Relaxed crystal structures

Nb6TcAu (Pm-3), relaxed in r2SCAN:
{"group": "Pm-3", "cell": {"a": 5.19}, "sites": [["Nb", "6f", 0.2442, 0, 0.5], ["Tc", "1a", 0, 0, 0], ["Au", "1b", 0.5, 0.5, 0.5]]}

Nb6IrPt (Pm-3), relaxed in r2SCAN:
{"group": "Pm-3", "cell": {"a": 5.159}, "sites": [["Nb", "6f", 0.2484, 0, 0.5], ["Ir", "1a", 0, 0, 0], ["Pt", "1b", 0.5, 0.5, 0.5]]}

Nb6IrAl (Pm-3), relaxed in r2SCAN:
{"group": "Pm-3", "cell": {"a": 5.16}, "sites": [["Nb", "6f", 0.2463, 0, 0.5], ["Ir", "1a", 0, 0, 0], ["Al", "1b", 0.5, 0.5, 0.5]]}

Nb6IrSi (Pm-3), relaxed in r2SCAN:
{"group": "Pm-3", "cell": {"a": 5.125}, "sites": [["Nb", "6f", 0.2487, 0, 0.5], ["Ir", "1a", 0, 0, 0], ["Si", "1b", 0.5, 0.5, 0.5]]}

Nb6IrSi (C2), relaxed in r2SCAN:
{"group": "I2", "cell": {"a": 10.197, "b": 5.16, "c": 10.588, "beta": 90.09}, "sites": [["Nb", "4c", 0.0919, 0.2287, 0.0925], ["Nb", "4c", 0.9131, 0.769, 0.0953], ["Nb", "4c", 0.0057, 0.9967, 0.358], ["Nb", "4c", 0.6452, 0.0016, 0.0019], ["Nb", "4c", 0.2098, 0.7496, 0.1944], ["Nb", "4c", 0.7934, 0.234, 0.2026], ["Ir", "4c", 0.0041, 0.4973, 0.293], ["Si", "4c", 0.7121, 0.5037, 0.0098]]}

Nb3Si (I-4), no spin, relaxed in r2SCAN:
{"group": "I-4", "cell": {"a": 10.294, "c": 5.146}, "sites": [["Nb", "8g", 0.0823, 0.0968, 0.2376], ["Nb", "8g", 0.3571, 0.0141, 0.9858], ["Nb", "8g", 0.1924, 0.2166, 0.7538], ["Si", "8g", 0.2915, 0.0264, 0.4824]]}

Nb6IrAs (Pm-3), relaxed in r2SCAN:
{"group": "Pm-3", "cell": {"a": 5.144}, "sites": [["Nb", "6f", 0.248, 0, 0.5], ["Ir", "1a", 0, 0, 0], ["As", "1b", 0.5, 0.5, 0.5]]}

Nb3As (Pm-3n), no spin, relaxed in r2SCAN:
{"group": "Pm-3n", "cell": {"a": 5.125}, "sites": [["Nb", "6c", 0.25, 0, 0.5], ["As", "2a", 0, 0, 0]]}

Nb6RhIr (Pm-3), relaxed in r2SCAN:
{"group": "Pm-3", "cell": {"a": 5.149}, "sites": [["Nb", "6f", 0.2496, 0, 0.5], ["Ir", "1a", 0, 0, 0], ["Rh", "1b", 0.5, 0.5, 0.5]]}

Nb6OsPt (Pm-3), relaxed in r2SCAN:
{"group": "Pm-3", "cell": {"a": 5.16}, "sites": [["Nb", "6f", 0.2473, 0, 0.5], ["Os", "1a", 0, 0, 0], ["Pt", "1b", 0.5, 0.5, 0.5]]}

Nb6SiB (Amm2), relaxed in r2SCAN:
{"group": "Amm2", "cell": {"a": 7.909, "b": 3.402, "c": 9.577}, "sites": [["Nb", "2a", 0, 0, 0.434], ["Nb", "2b", 0.5, 0, 0.5255], ["Nb", "4c", 0.2077, 0, 0.1178], ["Nb", "4c", 0.3139, 0, 0.8284], ["Si", "2a", 0, 0, 0.7227], ["B", "2b", 0.5, 0, 0.2338]]}
